Relaxed structures from a DFT study of the fcc Cu(111) / D022 Al3Nb(112) junction

They can include metastable forms and reference structures, such as a clean host or a free molecule. Learned potentials proposed many of the starting structures, and made any amorphous part.

The stack (Al45Cu75Nb15), relaxed in r2SCAN under constraints:
135
Lattice="7.506 0 0 -4.1223 11.0319 0 0 0 33" pbc="T T F"
Cu 0.165 1.6 6.5
Cu 2.667 1.6 6.5
Cu 5.169 1.6 6.5
Cu -1.16 3.806 6.5
Cu 1.342 3.806 6.5
Cu 3.844 3.806 6.5
Cu 0.017 6.012 6.5
Cu 2.519 6.012 6.5
Cu 5.021 6.012 6.5
Cu -1.307 8.219 6.5
Cu 1.195 8.219 6.5
Cu 3.697 8.219 6.5
Cu -2.632 10.425 6.5
Cu -0.13 10.425 6.5
Cu 2.372 10.425 6.5
Cu 1.398 0.838 8.566
Cu 3.9 0.838 8.566
Cu 6.402 0.838 8.566
Cu 0.073 3.045 8.566
Cu 2.575 3.045 8.566
Cu 5.077 3.045 8.566
Cu -1.252 5.251 8.566
Cu 1.25 5.251 8.566
Cu 3.752 5.251 8.566
Cu -2.577 7.458 8.566
Cu -0.075 7.458 8.566
Cu 2.427 7.458 8.566
Cu -1.4 9.664 8.566
Cu 1.102 9.664 8.566
Cu 3.604 9.664 8.566
Cu 0.104 0.08 10.623
Cu 2.622 0.084 10.61
Cu 5.136 0.067 10.599
Cu 1.323 2.272 10.637
Cu 3.818 2.278 10.626
Cu 6.327 2.28 10.637
Cu -0.006 4.473 10.632
Cu 2.493 4.484 10.632
Cu 5.002 4.485 10.63
Cu -1.347 6.668 10.603
Cu 1.151 6.681 10.623
Cu 3.654 6.69 10.637
Cu -2.695 8.906 10.61
Cu -0.186 8.891 10.597
Cu 2.314 8.896 10.62
Cu -1.497 8.102 12.602
Cu -0.248 10.343 12.608
Cu -2.802 10.386 12.637
Cu 0.072 1.509 12.732
Cu 2.589 1.531 12.729
Cu 5.08 1.481 12.662
Cu -1.263 3.71 12.722
Cu 1.237 3.708 12.717
Cu 3.749 3.734 12.681
Cu -0.156 5.896 12.697
Cu 2.344 5.94 12.694
Cu 4.871 5.938 12.72
Cu 0.995 8.112 12.674
Cu 3.5 8.152 12.698
Cu 2.212 10.314 12.72
Cu -1.515 9.562 14.492
Cu 4.978 2.83 14.703
Cu 3.513 5.246 14.731
Cu 3.939 0.609 14.781
Cu 6.389 0.684 14.793
Cu -0.012 2.93 14.825
Cu 2.56 3.019 14.831
Cu 0.987 5.154 14.798
Cu -0.448 7.263 14.766
Cu 2.152 7.37 14.811
Cu 4.635 7.473 14.798
Cu 0.924 9.431 14.803
Cu 3.538 9.667 14.788
Cu 1.484 0.822 14.851
Cu -1.586 5.07 14.865
Al 4.231 4.006 16.812
Al 0.477 0.236 16.911
Al 0.498 7.8 16.932
Al 3.189 8.509 16.946
Al 3.309 1.283 16.986
Al 1.371 3.072 16.995
Al -0.404 4.924 16.995
Al -2.34 6.709 16.994
Nb -1.628 9.476 16.989
Al 1.171 10.537 16.954
Nb 6.115 2.147 17.055
Nb 2.276 5.791 17.066
Al 2.324 0.193 19.239
Nb 3.179 2.966 19.238
Al 0.147 9.399 19.25
Al 5.099 1.118 19.281
Al 0.377 2.023 19.265
Al 5.97 3.882 19.251
Al 1.245 4.79 19.295
Al 4.034 5.713 19.253
Nb -0.668 6.643 19.25
Al 2.106 7.553 19.271
Al -2.625 8.464 19.26
Nb 2.923 10.301 19.259
Al 2.142 1.918 21.541
Al -1.73 5.596 21.545
Al -0.879 8.361 21.549
Al -2.822 10.195 21.55
Nb 4.079 0.082 21.551
Al 6.867 1.004 21.557
Al 4.931 2.843 21.553
Nb 0.208 3.759 21.558
Al 3 4.685 21.554
Al 1.057 6.518 21.56
Nb 3.844 7.44 21.553
Al 1.896 9.272 21.551
Nb 1.116 0.893 23.846
Al 3.905 1.813 23.845
Al -0.822 2.732 23.846
Al 1.958 3.651 23.847
Nb 4.746 4.571 23.846
Al 0.029 5.49 23.845
Al 2.808 6.409 23.846
Al -1.918 7.328 23.847
Nb 0.87 8.248 23.846
Al 3.658 9.168 23.845
Al -1.068 10.087 23.846
Al 1.712 11.005 23.847
Al 2.856 0.769 26.135
Nb 5.644 1.689 26.134
Al 0.926 2.609 26.133
Al 3.706 3.528 26.134
Al -1.021 4.447 26.135
Nb 1.768 5.366 26.134
Al 4.556 6.286 26.133
Al -0.17 7.205 26.134
Al 2.609 8.124 26.135
Nb -2.108 9.044 26.134
Al 0.68 9.963 26.133
Al -4.046 10.882 26.134

The stack (Al45Cu75Nb15), relaxed in r2SCAN under constraints:
135
Lattice="7.506 0 0 -4.1223 11.0319 0 0 0 33" pbc="T T F"
Cu 0.165 1.6 6.5
Cu 2.667 1.6 6.5
Cu 5.169 1.6 6.5
Cu -1.16 3.806 6.5
Cu 1.342 3.806 6.5
Cu 3.844 3.806 6.5
Cu 0.017 6.012 6.5
Cu 2.519 6.012 6.5
Cu 5.021 6.012 6.5
Cu -1.307 8.219 6.5
Cu 1.195 8.219 6.5
Cu 3.697 8.219 6.5
Cu -2.632 10.425 6.5
Cu -0.13 10.425 6.5
Cu 2.372 10.425 6.5
Cu 1.398 0.838 8.566
Cu 3.9 0.838 8.566
Cu 6.402 0.838 8.566
Cu 0.073 3.045 8.566
Cu 2.575 3.045 8.566
Cu 5.077 3.045 8.566
Cu -1.252 5.251 8.566
Cu 1.25 5.251 8.566
Cu 3.752 5.251 8.566
Cu -2.577 7.458 8.566
Cu -0.075 7.458 8.566
Cu 2.427 7.458 8.566
Cu -1.4 9.664 8.566
Cu 1.102 9.664 8.566
Cu 3.604 9.664 8.566
Cu 0.112 0.08 10.622
Cu 2.632 0.085 10.609
Cu 5.144 0.068 10.6
Cu 1.33 2.275 10.636
Cu 3.827 2.281 10.624
Cu 6.335 2.283 10.638
Cu 0.001 4.475 10.635
Cu 2.501 4.485 10.634
Cu 5.009 4.487 10.632
Cu -1.338 6.667 10.604
Cu 1.158 6.682 10.628
Cu 3.662 6.69 10.64
Cu -2.686 8.905 10.61
Cu -0.176 8.892 10.597
Cu 2.323 8.896 10.624
Cu -1.477 8.101 12.601
Cu -0.236 10.343 12.609
Cu -2.788 10.388 12.633
Cu 0.085 1.511 12.727
Cu 2.604 1.535 12.719
Cu 5.093 1.483 12.664
Cu -1.249 3.714 12.727
Cu 1.254 3.713 12.718
Cu 3.767 3.735 12.682
Cu -0.136 5.897 12.709
Cu 2.362 5.945 12.698
Cu 4.891 5.94 12.727
Cu 1.012 8.116 12.682
Cu 3.52 8.154 12.703
Cu 2.224 10.318 12.724
Cu -1.507 9.558 14.49
Cu 4.999 2.829 14.711
Cu 3.533 5.245 14.729
Cu 3.952 0.609 14.779
Cu 6.407 0.693 14.799
Cu 1.502 0.821 14.832
Cu 0.016 2.932 14.817
Cu 2.584 3.013 14.824
Cu 1.016 5.154 14.815
Cu -0.43 7.266 14.783
Cu 2.169 7.379 14.815
Cu 4.647 7.475 14.808
Cu 0.934 9.439 14.814
Cu 3.55 9.675 14.786
Cu -1.564 5.07 14.885
Al 4.275 4.038 16.814
Al 0.522 0.27 16.912
Al 0.543 7.833 16.937
Al 3.36 1.325 16.984
Al 1.418 3.117 16.995
Al -0.356 4.967 17.008
Al -2.286 6.746 17.005
Al 3.238 8.539 16.953
Nb -1.575 9.515 16.993
Al 1.219 10.571 16.956
Nb 6.167 2.187 17.06
Nb 2.328 5.833 17.074
Al 2.377 0.233 19.242
Nb 3.233 3.006 19.243
Al 5.15 1.154 19.284
Al 0.431 2.062 19.27
Al 6.022 3.92 19.26
Al 1.299 4.829 19.304
Al 4.087 5.753 19.262
Nb -0.614 6.683 19.261
Al 2.158 7.593 19.28
Al -2.571 8.504 19.268
Al 0.201 9.438 19.257
Nb 2.977 10.339 19.264
Al 2.197 1.957 21.549
Nb 4.136 0.122 21.559
Al 6.923 1.043 21.565
Al 4.987 2.881 21.562
Nb 0.264 3.797 21.567
Al 3.056 4.724 21.564
Al -1.675 5.635 21.555
Al 1.113 6.557 21.57
Nb 3.9 7.479 21.563
Al -0.823 8.401 21.559
Al 1.952 9.312 21.56
Al -2.765 10.234 21.557
Al 5.893 0.013 23.858
Nb 1.175 0.933 23.857
Al 3.963 1.852 23.856
Al -0.763 2.771 23.857
Al 2.017 3.69 23.858
Nb 4.805 4.61 23.857
Al 0.087 5.53 23.856
Al 2.867 6.449 23.857
Al -1.859 7.367 23.858
Nb 0.929 8.287 23.857
Al 3.717 9.207 23.856
Al -1.009 10.126 23.857
Al 2.914 0.809 26.146
Nb 5.702 1.728 26.145
Al 0.985 2.648 26.144
Al 3.764 3.567 26.145
Al -0.962 4.486 26.146
Nb 1.826 5.406 26.145
Al 4.615 6.325 26.144
Al -0.112 7.244 26.145
Al 2.668 8.163 26.146
Nb -2.05 9.083 26.145
Al 0.738 10.003 26.144
Al -3.988 10.922 26.145

The stack (Al45Cu75Nb15), relaxed in r2SCAN under constraints:
135
Lattice="7.506 0 0 -4.1223 11.0319 0 0 0 33" pbc="T T F"
Cu 0.165 1.6 6.5
Cu 2.667 1.6 6.5
Cu 5.169 1.6 6.5
Cu -1.16 3.806 6.5
Cu 1.342 3.806 6.5
Cu 3.844 3.806 6.5
Cu 0.017 6.012 6.5
Cu 2.519 6.012 6.5
Cu 5.021 6.012 6.5
Cu -1.307 8.219 6.5
Cu 1.195 8.219 6.5
Cu 3.697 8.219 6.5
Cu -2.632 10.425 6.5
Cu -0.13 10.425 6.5
Cu 2.372 10.425 6.5
Cu 1.398 0.838 8.566
Cu 3.9 0.838 8.566
Cu 6.402 0.838 8.566
Cu 0.073 3.045 8.566
Cu 2.575 3.045 8.566
Cu 5.077 3.045 8.566
Cu -1.252 5.251 8.566
Cu 1.25 5.251 8.566
Cu 3.752 5.251 8.566
Cu -2.577 7.458 8.566
Cu -0.075 7.458 8.566
Cu 2.427 7.458 8.566
Cu -1.4 9.664 8.566
Cu 1.102 9.664 8.566
Cu 3.604 9.664 8.566
Cu 0.162 0.065 10.635
Cu 2.658 0.074 10.633
Cu 5.165 0.073 10.632
Cu 1.316 2.269 10.621
Cu 3.818 2.284 10.637
Cu 6.324 2.26 10.603
Cu -0.027 4.478 10.597
Cu 2.474 4.488 10.624
Cu 4.976 4.494 10.611
Cu -1.35 6.71 10.61
Cu 1.166 6.69 10.603
Cu 3.639 6.705 10.618
Cu -2.644 8.896 10.643
Cu -0.146 8.899 10.621
Cu 2.356 8.898 10.633
Cu -1.32 3.692 12.618
Cu -0.103 5.93 12.6
Cu 4.848 5.985 12.628
Cu 0.031 1.493 12.709
Cu 2.534 1.537 12.694
Cu 5.054 1.534 12.704
Cu 1.166 3.7 12.668
Cu 3.679 3.759 12.701
Cu 2.367 5.914 12.727
Cu 1.117 8.104 12.675
Cu 3.612 8.142 12.731
Cu -1.367 8.164 12.724
Cu -2.688 10.341 12.729
Cu -0.188 10.347 12.688
Cu 2.309 10.328 12.701
Cu -1.411 5.166 14.492
Cu 3.747 0.829 14.712
Cu 1.099 9.451 14.72
Cu 6.169 0.655 14.816
Cu 1.232 0.774 14.808
Cu -0.28 2.863 14.801
Cu 2.34 2.994 14.783
Cu 4.799 3.057 14.804
Cu 1.047 5.041 14.763
Cu 3.667 5.274 14.827
Cu -0.03 7.234 14.767
Cu 2.442 7.33 14.82
Cu -2.487 7.454 14.823
Cu 3.614 9.58 14.821
Cu -1.31 9.622 14.873
Al 0.375 10.624 16.811
Al 0.754 3.359 16.882
Al 1.421 6.116 16.945
Al -0.145 0.513 16.981
Al 5.424 2.309 16.984
Al 3.443 4.088 16.954
Nb -1.269 5.143 16.989
Al 4.105 6.812 16.965
Al -0.559 7.912 16.994
Al -2.491 9.694 17.004
Nb 2.617 1.449 17.057
Nb 2.332 8.832 17.065
Nb 5.551 0.625 19.233
Al -1.096 3.399 19.235
Al 0.847 1.569 19.257
Al 3.632 2.475 19.279
Nb 1.684 4.321 19.254
Al 4.462 5.222 19.256
Al -0.272 6.158 19.26
Al 2.5 7.071 19.275
Nb -2.23 7.98 19.256
Al 0.572 8.911 19.252
Al 3.362 9.833 19.295
Al -1.362 10.744 19.252
Al 6.588 1.675 21.538
Al -0.078 4.43 21.548
Al -1.169 9.03 21.546
Al 3.798 0.75 21.553
Al 1.861 2.588 21.554
Nb 4.65 3.511 21.55
Al 2.709 5.351 21.551
Al -2.02 6.264 21.551
Nb 0.763 7.185 21.552
Al 3.55 8.107 21.561
Al 1.606 9.94 21.553
Nb -3.107 10.866 21.558
Al 2.043 0.863 23.846
Al 4.823 1.782 23.845
Nb 0.105 2.702 23.846
Al 2.893 3.621 23.847
Al 5.673 4.54 23.846
Al 0.946 5.459 23.845
Nb 3.735 6.379 23.846
Al -0.983 7.299 23.847
Al 1.797 8.218 23.846
Al -2.93 9.136 23.845
Nb -0.141 10.056 23.846
Al 2.647 10.976 23.847
Al 5.022 0.067 26.133
Al 0.295 0.986 26.132
Nb 3.084 1.906 26.133
Al 5.872 2.826 26.135
Al 1.145 3.744 26.133
Al 3.925 4.663 26.132
Nb -0.793 5.583 26.133
Al 1.996 6.503 26.135
Al -2.731 7.422 26.133
Al 0.049 8.341 26.132
Nb 2.837 9.26 26.133
Al -1.88 10.18 26.135

The stack (Al45Cu74Nb15), relaxed in r2SCAN under constraints:
134
Lattice="7.506 0 0 -4.1223 11.0319 0 0 0 33" pbc="T T F"
Cu 0.165 1.6 6.5
Cu 2.667 1.6 6.5
Cu 5.169 1.6 6.5
Cu -1.16 3.806 6.5
Cu 1.342 3.806 6.5
Cu 3.844 3.806 6.5
Cu 0.017 6.012 6.5
Cu 2.519 6.012 6.5
Cu 5.021 6.012 6.5
Cu -1.307 8.219 6.5
Cu 1.195 8.219 6.5
Cu 3.697 8.219 6.5
Cu -2.632 10.425 6.5
Cu -0.13 10.425 6.5
Cu 2.372 10.425 6.5
Cu 1.398 0.838 8.566
Cu 3.9 0.838 8.566
Cu 6.402 0.838 8.566
Cu 0.073 3.045 8.566
Cu 2.575 3.045 8.566
Cu 5.077 3.045 8.566
Cu -1.252 5.251 8.566
Cu 1.25 5.251 8.566
Cu 3.752 5.251 8.566
Cu -2.577 7.458 8.566
Cu -0.075 7.458 8.566
Cu 2.427 7.458 8.566
Cu -1.4 9.664 8.566
Cu 1.102 9.664 8.566
Cu 3.604 9.664 8.566
Cu 0.105 0.065 10.607
Cu 2.615 0.081 10.644
Cu 5.104 0.073 10.614
Cu 1.295 2.267 10.642
Cu 3.803 2.286 10.624
Cu 6.311 2.262 10.604
Cu 0.001 4.481 10.625
Cu 2.499 4.476 10.623
Cu 5.001 4.49 10.614
Cu -1.324 6.705 10.621
Cu 1.168 6.684 10.621
Cu 3.67 6.691 10.619
Cu -2.679 8.899 10.623
Cu -0.174 8.91 10.63
Cu 2.323 8.888 10.61
Cu -1.25 3.671 12.637
Cu -0.002 1.466 12.718
Cu 2.552 1.547 12.719
Cu 5.018 1.498 12.66
Cu 1.252 3.7 12.706
Cu 3.775 3.749 12.7
Cu -0.089 5.911 12.694
Cu 2.413 5.915 12.685
Cu 4.933 5.96 12.659
Cu 1.015 8.106 12.683
Cu -1.451 8.182 12.701
Cu 3.517 8.153 12.668
Cu 2.163 10.311 12.652
Cu -2.831 10.368 12.678
Cu -0.317 10.393 12.742
Cu 1.386 0.874 14.749
Cu 5.083 2.785 14.729
Cu 0.044 2.882 14.746
Cu -1.365 5.014 14.665
Cu 4.691 7.484 14.692
Cu 6.028 0.561 14.755
Cu 2.664 3.055 14.794
Cu 1.159 5.142 14.776
Cu 3.738 5.247 14.781
Cu -0.42 7.247 14.823
Cu 2.18 7.354 14.76
Cu 0.699 9.418 14.774
Cu 3.311 9.618 14.77
Cu -1.703 9.728 14.756
Nb 3.701 0.685 16.783
Al 6.477 1.742 16.84
Al 1.66 2.463 16.823
Al -2.08 6.241 16.753
Al 4.505 3.535 16.892
Al 2.555 5.307 16.934
Al 0.791 7.16 16.932
Al -1.133 8.935 16.906
Al 1.701 10.037 16.863
Al -3.113 10.728 16.863
Nb -0.195 4.385 16.995
Nb 3.467 8.02 17.01
Al 5.452 0.6 19.14
Al 3.512 2.418 19.122
Al -1.415 10.715 19.13
Nb 0.729 1.499 19.162
Al -1.222 3.342 19.19
Al 1.567 4.251 19.189
Nb 4.371 5.196 19.158
Al -0.343 6.114 19.178
Al 2.438 7.021 19.223
Al -2.274 7.954 19.172
Nb 0.527 8.88 19.167
Al 3.302 9.788 19.191
Al 2.494 1.395 21.45
Al 7.21 0.474 21.459
Nb 5.268 2.311 21.452
Al 0.548 3.233 21.47
Al 3.332 4.149 21.454
Al -1.385 5.074 21.467
Nb 1.398 5.99 21.476
Al 4.195 6.92 21.469
Al -0.538 7.832 21.459
Al 2.249 8.753 21.476
Nb -2.464 9.679 21.456
Al 0.313 10.596 21.452
Al 1.465 0.369 23.755
Al 4.245 1.287 23.756
Al -0.481 2.206 23.757
Nb 2.307 3.126 23.756
Al 5.095 4.046 23.755
Al 0.369 4.965 23.756
Al 3.149 5.884 23.757
Nb -1.569 6.803 23.756
Al 1.219 7.723 23.755
Al 3.999 8.642 23.756
Al -0.727 9.561 23.757
Nb 2.061 10.481 23.756
Nb 3.204 0.245 26.044
Al 5.993 1.164 26.043
Al 1.266 2.083 26.044
Al 4.046 3.002 26.045
Nb -0.672 3.922 26.044
Al 2.117 4.842 26.043
Al 4.896 5.761 26.044
Al 0.17 6.679 26.045
Nb 2.958 7.599 26.044
Al -1.759 8.519 26.043
Al 1.02 9.438 26.044
Al -3.706 10.357 26.045

The stack (Al45Cu74Nb15), relaxed in r2SCAN under constraints:
134
Lattice="7.506 0 0 -4.1223 11.0319 0 0 0 33" pbc="T T F"
Cu 0.165 1.6 6.5
Cu 2.667 1.6 6.5
Cu 5.169 1.6 6.5
Cu -1.16 3.806 6.5
Cu 1.342 3.806 6.5
Cu 3.844 3.806 6.5
Cu 0.017 6.012 6.5
Cu 2.519 6.012 6.5
Cu 5.021 6.012 6.5
Cu -1.307 8.219 6.5
Cu 1.195 8.219 6.5
Cu 3.697 8.219 6.5
Cu -2.632 10.425 6.5
Cu -0.13 10.425 6.5
Cu 2.372 10.425 6.5
Cu 1.398 0.838 8.566
Cu 3.9 0.838 8.566
Cu 6.402 0.838 8.566
Cu 0.073 3.045 8.566
Cu 2.575 3.045 8.566
Cu 5.077 3.045 8.566
Cu -1.252 5.251 8.566
Cu 1.25 5.251 8.566
Cu 3.752 5.251 8.566
Cu -2.577 7.458 8.566
Cu -0.075 7.458 8.566
Cu 2.427 7.458 8.566
Cu -1.4 9.664 8.566
Cu 1.102 9.664 8.566
Cu 3.604 9.664 8.566
Cu 0.134 0.068 10.62
Cu 2.638 0.061 10.615
Cu 5.137 0.064 10.622
Cu 1.29 2.277 10.597
Cu 3.807 2.272 10.603
Cu 6.3 2.277 10.616
Cu -0.026 4.497 10.631
Cu 2.486 4.489 10.605
Cu 4.991 4.484 10.602
Cu -1.327 6.693 10.644
Cu 1.169 6.698 10.636
Cu 3.685 6.7 10.613
Cu -2.645 8.896 10.646
Cu -0.14 8.883 10.638
Cu 2.351 8.889 10.647
Cu 2.491 1.545 12.62
Cu 1.226 3.722 12.639
Cu 3.715 3.699 12.641
Cu 2.458 5.944 12.646
Cu -0.008 1.534 12.677
Cu 5.005 1.5 12.674
Cu -1.304 3.704 12.704
Cu -0.079 5.936 12.73
Cu 4.936 5.894 12.68
Cu -1.382 8.119 12.749
Cu 3.617 8.142 12.708
Cu -0.269 10.309 12.687
Cu -2.755 10.366 12.702
Cu 2.234 10.353 12.688
Cu 1.108 8.129 12.778
Cu 3.604 0.758 14.63
Cu 1.311 5.151 14.633
Cu 1.204 0.881 14.708
Cu 0.062 3.039 14.742
Cu 3.716 5 14.713
Cu -2.628 7.27 14.742
Cu 3.449 9.62 14.736
Cu 6.221 0.804 14.807
Cu 4.86 2.863 14.77
Cu -1.282 5.108 14.798
Cu 2.452 7.326 14.836
Cu -1.614 9.586 14.841
Cu -0.109 7.364 14.934
Cu 0.943 9.609 14.856
Al 2.444 2.883 16.278
Al 1.728 0.101 16.946
Al -0.279 2.014 16.919
Al 5.303 3.897 16.926
Al 3.31 5.788 16.949
Al -1.407 6.603 16.883
Al 2.309 10.337 16.882
Nb 4.431 1.068 17.001
Nb 0.524 4.762 16.993
Al 1.408 7.568 17.011
Nb 4.176 8.44 17.044
Al -0.485 9.36 16.994
Al 3.412 0.075 19.244
Al 6.19 0.994 19.223
Nb 1.493 1.914 19.16
Al 4.246 2.831 19.181
Al -0.474 3.728 19.217
Al 2.306 4.646 19.183
Nb 5.089 5.585 19.221
Al 0.374 6.493 19.242
Al -1.567 8.338 19.242
Nb 1.236 9.275 19.243
Al -3.49 10.188 19.234
Al 3.153 7.422 19.273
Al 0.443 0.884 21.499
Al 3.222 1.798 21.51
Nb 6.006 2.717 21.516
Al 1.285 3.638 21.504
Al 4.05 4.537 21.503
Al -0.66 5.465 21.525
Nb 2.124 6.388 21.529
Al -2.592 7.311 21.53
Al 0.184 8.225 21.522
Al 2.978 9.154 21.533
Nb -1.744 10.074 21.528
Al 1.042 10.997 21.525
Al 2.195 0.769 23.816
Al 4.974 1.688 23.817
Al 0.248 2.607 23.818
Nb 3.036 3.527 23.817
Al 5.824 4.446 23.816
Al 1.098 5.365 23.817
Al 3.878 6.284 23.818
Nb -0.84 7.204 23.817
Al 1.948 8.124 23.816
Al -2.778 9.043 23.817
Al 0.002 9.961 23.818
Nb 2.79 10.881 23.817
Nb 3.934 0.645 26.105
Al 6.722 1.565 26.104
Al 1.996 2.484 26.105
Al 4.775 3.403 26.106
Nb 0.058 4.322 26.105
Al 2.846 5.242 26.104
Al -1.88 6.161 26.105
Al 0.899 7.08 26.106
Nb 3.687 8 26.105
Al -1.03 8.919 26.104
Al 1.749 9.838 26.105
Al -2.977 10.757 26.106

The stack (Al45Cu73Nb15), relaxed in r2SCAN under constraints:
133
Lattice="7.506 0 0 -4.1223 11.0319 0 0 0 33" pbc="T T F"
Cu 0.165 1.6 6.5
Cu 2.667 1.6 6.5
Cu 5.169 1.6 6.5
Cu -1.16 3.806 6.5
Cu 1.342 3.806 6.5
Cu 3.844 3.806 6.5
Cu 0.017 6.012 6.5
Cu 2.519 6.012 6.5
Cu 5.021 6.012 6.5
Cu -1.307 8.219 6.5
Cu 1.195 8.219 6.5
Cu 3.697 8.219 6.5
Cu -2.632 10.425 6.5
Cu -0.13 10.425 6.5
Cu 2.372 10.425 6.5
Cu 1.398 0.838 8.566
Cu 3.9 0.838 8.566
Cu 6.402 0.838 8.566
Cu 0.073 3.045 8.566
Cu 2.575 3.045 8.566
Cu 5.077 3.045 8.566
Cu -1.252 5.251 8.566
Cu 1.25 5.251 8.566
Cu 3.752 5.251 8.566
Cu -2.577 7.458 8.566
Cu -0.075 7.458 8.566
Cu 2.427 7.458 8.566
Cu -1.4 9.664 8.566
Cu 1.102 9.664 8.566
Cu 3.604 9.664 8.566
Cu 2.632 0.08 10.638
Cu 5.155 0.068 10.607
Cu 1.332 2.27 10.634
Cu 3.826 2.275 10.637
Cu 6.339 2.275 10.634
Cu -0.01 4.484 10.616
Cu 2.489 4.486 10.624
Cu 4.994 4.484 10.611
Cu -1.361 6.695 10.595
Cu 1.154 6.69 10.608
Cu 3.646 6.696 10.616
Cu -2.683 8.915 10.639
Cu -0.172 8.9 10.593
Cu 2.338 8.891 10.603
Cu 0.146 0.067 10.654
Cu -0.166 5.973 12.638
Cu -1.432 8.161 12.64
Cu 1.045 8.152 12.65
Cu -0.225 10.336 12.636
Cu 0.102 1.489 12.735
Cu 5.1 1.482 12.67
Cu -1.273 3.738 12.682
Cu 1.212 3.705 12.683
Cu 3.724 3.748 12.675
Cu 2.337 5.939 12.685
Cu 4.851 5.96 12.658
Cu 3.54 8.114 12.718
Cu 2.274 10.281 12.69
Cu 2.595 1.516 12.759
Cu -2.71 10.328 12.801
Cu 6.387 0.6 14.708
Cu 4.954 2.889 14.671
Cu -1.495 5.231 14.697
Cu 0.94 5.187 14.652
Cu -2.513 7.511 14.713
Cu -0.245 8.974 14.69
Cu 3.939 0.551 14.751
Cu -0.096 2.954 14.81
Cu 2.47 3.027 14.802
Cu 3.559 5.287 14.76
Cu 2.031 7.4 14.766
Cu 3.536 9.506 14.781
Cu 1.414 0.771 14.892
Al -0.038 7.172 16.41
Al 0.904 10.118 16.668
Al 3.951 3.663 16.794
Nb -1.915 9.144 16.838
Al -3.881 10.968 16.825
Al 3.067 0.887 16.941
Al 1.15 2.677 16.929
Al -0.736 4.462 16.883
Al 4.785 6.35 16.851
Al 2.902 8.196 16.888
Nb 5.824 1.773 16.974
Nb 1.97 5.417 16.966
Al -0.133 9.016 19.038
Nb -0.958 6.274 19.086
Al 1.792 7.185 19.125
Al -2.907 8.104 19.122
Nb 2.63 9.932 19.125
Al -2.087 10.84 19.149
Al 4.802 0.719 19.166
Al 0.089 1.655 19.168
Nb 2.898 2.589 19.162
Al 5.676 3.506 19.158
Al 0.949 4.416 19.179
Al 3.739 5.354 19.151
Al 6.579 0.625 21.442
Al 1.854 1.543 21.437
Al 4.647 2.469 21.444
Nb -0.076 3.39 21.447
Al 2.716 4.316 21.443
Al 5.498 5.237 21.417
Al 0.771 6.15 21.433
Nb 3.558 7.074 21.428
Al -1.157 7.998 21.402
Al 1.598 8.892 21.413
Al -3.11 9.817 21.435
Nb -0.329 10.739 21.434
Nb 0.835 0.523 23.727
Al 3.624 1.443 23.726
Al 6.403 2.362 23.727
Al 1.677 3.281 23.728
Nb 4.465 4.201 23.727
Al -0.253 5.12 23.726
Al 2.527 6.039 23.727
Al -2.199 6.958 23.728
Nb 0.589 7.878 23.727
Al 3.377 8.798 23.726
Al -1.349 9.717 23.727
Al 1.431 10.636 23.728
Al 2.574 0.399 26.016
Nb 5.363 1.319 26.015
Al 0.645 2.239 26.014
Al 3.425 3.158 26.015
Al -1.302 4.077 26.016
Nb 1.486 4.996 26.015
Al 4.275 5.916 26.014
Al -0.452 6.835 26.015
Al 2.328 7.754 26.016
Nb -2.39 8.674 26.015
Al 0.399 9.594 26.014
Al 3.178 10.512 26.015

One of the parted halves (Cu75), relaxed in r2SCAN with the first 30 atoms held:
75
Lattice="7.506 0 0 -4.1223 11.0319 0 0 0 33" pbc="T T F"
Cu 0.165 1.6 6.5
Cu 2.667 1.6 6.5
Cu 5.169 1.6 6.5
Cu -1.16 3.806 6.5
Cu 1.342 3.806 6.5
Cu 3.844 3.806 6.5
Cu 0.017 6.012 6.5
Cu 2.519 6.012 6.5
Cu 5.021 6.012 6.5
Cu -1.307 8.219 6.5
Cu 1.195 8.219 6.5
Cu 3.697 8.219 6.5
Cu -2.632 10.425 6.5
Cu -0.13 10.425 6.5
Cu 2.372 10.425 6.5
Cu 1.398 0.838 8.566
Cu 3.9 0.838 8.566
Cu 6.402 0.838 8.566
Cu 0.073 3.045 8.566
Cu 2.575 3.045 8.566
Cu 5.077 3.045 8.566
Cu -1.252 5.251 8.566
Cu 1.25 5.251 8.566
Cu 3.752 5.251 8.566
Cu -2.577 7.458 8.566
Cu -0.075 7.458 8.566
Cu 2.427 7.458 8.566
Cu -1.4 9.664 8.566
Cu 1.102 9.664 8.566
Cu 3.604 9.664 8.566
Cu 0.126 0.081 10.623
Cu 2.628 0.082 10.622
Cu 5.13 0.082 10.623
Cu 1.304 2.287 10.623
Cu 3.805 2.287 10.623
Cu 6.308 2.288 10.623
Cu -0.021 4.494 10.623
Cu 2.48 4.493 10.623
Cu 4.982 4.494 10.623
Cu -1.346 6.7 10.622
Cu 1.155 6.7 10.622
Cu 3.658 6.7 10.623
Cu -2.671 8.907 10.622
Cu -0.169 8.907 10.622
Cu 2.333 8.907 10.622
Cu 0.032 1.531 12.681
Cu 2.534 1.53 12.681
Cu 5.036 1.531 12.68
Cu -1.292 3.737 12.681
Cu 1.209 3.736 12.68
Cu 3.712 3.737 12.68
Cu -0.115 5.943 12.68
Cu 2.386 5.943 12.68
Cu 4.888 5.943 12.68
Cu -1.441 8.149 12.68
Cu 1.061 8.15 12.68
Cu 3.563 8.149 12.68
Cu -2.765 10.356 12.68
Cu -0.263 10.356 12.68
Cu 2.239 10.356 12.68
Cu 1.27 0.772 14.722
Cu 3.772 0.772 14.722
Cu 6.274 0.772 14.723
Cu -0.055 2.979 14.723
Cu 2.447 2.978 14.722
Cu 4.949 2.979 14.722
Cu -1.38 5.185 14.723
Cu 1.122 5.185 14.722
Cu 3.624 5.185 14.722
Cu -2.705 7.391 14.723
Cu -0.203 7.391 14.722
Cu 2.299 7.391 14.722
Cu -1.528 9.597 14.722
Cu 0.974 9.598 14.722
Cu 3.476 9.598 14.722
